Relaxed structures from a DFT study of one Pb atom on free-standing graphene with a single C vacancy

They can include metastable forms and reference structures, such as a clean host or a free molecule. Learned potentials proposed many of the starting structures, and made any amorphous part.

A slab (C71Pb), relaxed in r2SCAN+rVV10:
72
Lattice="14.7285 0 0 -7.3642 12.7552 0 0 0 14" pbc="T T F"
C -1.229 6.379 5.743
C 1.227 6.378 5.741
C -1.229 7.795 5.709
C 1.226 7.795 5.705
C -0.002 8.504 5.694
C 2.453 8.503 5.749
C -0.002 9.921 5.713
C 7.363 0.001 5.799
C 7.363 1.416 5.836
C -2.457 5.671 5.79
C -0.001 5.67 5.78
C 2.454 5.671 5.788
C 4.908 5.669 5.837
C 9.818 5.67 5.839
C 3.682 6.377 5.794
C 11.044 6.378 5.799
C -3.682 7.793 5.806
C 3.68 7.793 5.798
C -2.456 8.503 5.758
C -2.455 9.92 5.804
C 2.452 9.92 5.794
C -1.228 10.63 5.758
C 1.225 10.629 5.751
C -1.226 12.046 5.804
C 1.224 12.046 5.797
C 9.82 1.413 5.942
C 6.132 2.123 5.873
C 8.594 2.123 5.869
C 3.677 3.544 5.944
C 6.134 3.542 5.872
C 8.593 3.542 5.87
C 11.05 3.543 5.939
C 4.905 4.249 5.871
C 9.822 4.25 5.869
C -2.458 4.258 5.893
C -0.002 4.262 5.93
C 2.456 4.259 5.896
C 7.363 4.252 5.861
C 7.363 5.671 5.878
C 6.136 6.382 5.879
C 8.59 6.382 5.88
C -4.906 8.498 5.92
C 4.903 8.498 5.912
C 3.671 10.624 5.947
C -2.449 12.753 5.913
C 2.447 12.754 5.901
C 4.907 1.413 5.95
C -1.233 3.561 6.017
C 1.231 3.561 6.018
C 6.133 7.798 5.958
C 8.593 7.799 5.961
C -4.898 9.907 6.046
C 4.895 9.907 6.037
C -3.674 10.624 5.959
C -3.665 12.042 6.04
C 3.663 12.041 6.03
C 3.669 2.119 6.069
C 11.057 2.119 6.061
C 7.362 8.517 6.083
C 2.465 1.426 6.339
C 12.262 1.424 6.336
C -1.228 2.184 6.371
C 1.226 2.186 6.372
C 7.362 9.908 6.353
C -6.09 10.602 6.387
C 6.083 10.6 6.389
C -4.862 12.729 6.38
C 4.858 12.726 6.38
C 0 1.611 6.735
C -5.976 11.955 6.735
C 5.969 11.951 6.746
Pb 0.001 0.008 8.306

A slab (C71Pb), relaxed in r2SCAN+rVV10:
72
Lattice="14.7285 0 0 -7.3642 12.7552 0 0 0 14" pbc="T T F"
C 4.911 0.022 5.843
C 4.952 1.44 5.813
C 2.543 1.47 5.791
C 3.748 2.165 5.784
C 3.722 3.571 5.816
C 2.473 4.245 5.846
C 7.357 0 5.9
C 2.467 0.076 5.879
C 7.387 1.421 5.92
C 1.299 2.102 5.883
C 6.173 2.143 5.866
C 1.253 3.518 5.889
C 6.167 3.562 5.899
C 4.941 4.276 5.868
C -0.01 5.627 5.947
C 2.452 5.658 5.874
C 4.923 5.688 5.922
C 1.211 6.349 5.901
C 3.678 6.373 5.903
C 1.197 7.77 5.908
C 3.659 7.784 5.947
C -0.031 8.487 5.92
C 2.421 8.481 5.933
C -2.497 9.935 5.945
C -0.037 9.908 5.906
C -1.261 10.631 5.899
C 1.19 10.613 5.932
C 1.206 12.034 5.945
C -3.693 12.083 5.887
C -1.239 12.052 5.871
C 0.196 1.227 6.041
C 8.615 2.123 6.011
C 8.613 3.546 6.029
C 0.012 4.197 5.966
C 7.389 4.267 5.983
C 7.377 5.688 6.03
C -1.237 6.351 5.992
C 6.145 6.401 6.012
C -1.256 7.78 5.963
C -2.483 8.51 5.992
C 4.88 8.494 6.044
C 2.407 9.894 5.979
C -3.725 10.669 5.964
C -6.206 12.314 6.032
C 2.431 12.736 6.043
C 9.83 1.399 6.092
C 13.576 1.951 6.146
C -1.18 3.429 6.071
C 11.069 3.511 6.118
C 9.84 4.245 6.078
C 12.308 4.187 6.097
C -2.449 5.633 6.057
C 9.824 5.673 6.08
C -3.683 6.379 6.074
C 8.596 6.401 6.078
C -3.711 7.819 6.056
C 6.126 7.815 6.093
C 8.574 7.833 6.118
C 9.779 8.567 6.096
C -4.986 10.02 6.069
C 3.623 10.596 6.108
C 8.476 10.785 6.145
C 11.076 2.089 6.178
C 7.346 8.549 6.177
C 4.847 9.897 6.165
C 3.63 12.006 6.165
C 12.293 1.347 6.305
C 7.312 9.974 6.305
C 6.034 10.608 6.461
C 4.839 12.678 6.46
C 5.954 11.942 6.841
Pb 0.192 0.108 8.216

A slab (C71Pb), relaxed in r2SCAN+rVV10:
72
Lattice="14.7285 0 0 -7.3642 12.7552 0 0 0 14" pbc="T T F"
Pb 0.212 0.123 5.785
C 5.964 11.947 7.139
C 6.041 10.612 7.514
C 4.846 12.682 7.514
C 12.299 1.35 7.678
C 7.318 9.978 7.679
C 11.081 2.092 7.798
C 7.351 8.552 7.8
C 4.851 9.899 7.797
C 3.627 10.599 7.846
C 3.634 12.008 7.794
C 9.835 1.402 7.871
C 13.582 1.952 7.851
C -1.176 3.431 7.928
C 8.617 3.549 7.938
C 11.074 3.513 7.863
C -2.416 4.189 7.895
C 9.844 4.248 7.898
C -2.445 5.636 7.936
C 7.381 5.69 7.94
C 9.828 5.675 7.901
C -3.678 6.381 7.915
C 8.6 6.403 7.899
C -3.707 7.821 7.936
C 6.131 7.818 7.875
C 8.579 7.836 7.865
C 4.884 8.496 7.917
C -4.945 8.57 7.896
C -4.982 10.023 7.929
C 8.481 10.787 7.852
C 2.434 12.738 7.913
C 0.2 1.23 7.967
C 7.391 1.423 8.043
C 8.619 2.125 7.952
C 0.016 4.2 8.034
C 7.393 4.27 7.984
C -0.006 5.63 8.045
C 4.927 5.691 8.047
C -1.233 6.354 7.998
C 6.149 6.403 7.956
C -1.252 7.782 8.021
C 3.664 7.786 8.013
C -2.479 8.512 7.997
C 2.425 8.483 8.024
C -2.492 9.937 8.043
C 2.41 9.896 7.972
C 1.194 10.615 8.022
C -3.721 10.671 8.033
C 1.21 12.037 8.008
C -6.201 12.316 7.97
C 4.916 0.024 8.143
C 7.361 0.003 8.061
C 2.472 0.079 8.126
C 1.304 2.104 8.127
C 6.177 2.146 8.105
C 1.258 3.52 8.114
C 6.171 3.564 8.071
C 2.478 4.248 8.147
C 4.946 4.279 8.108
C 2.457 5.661 8.106
C 1.216 6.352 8.08
C 3.682 6.375 8.066
C 1.201 7.773 8.06
C -0.027 8.489 8.052
C -0.033 9.911 8.058
C -1.257 10.634 8.076
C -3.688 12.086 8.111
C -1.235 12.054 8.101
C 4.957 1.442 8.171
C 2.548 1.473 8.216
C 3.753 2.168 8.211
C 3.727 3.574 8.173
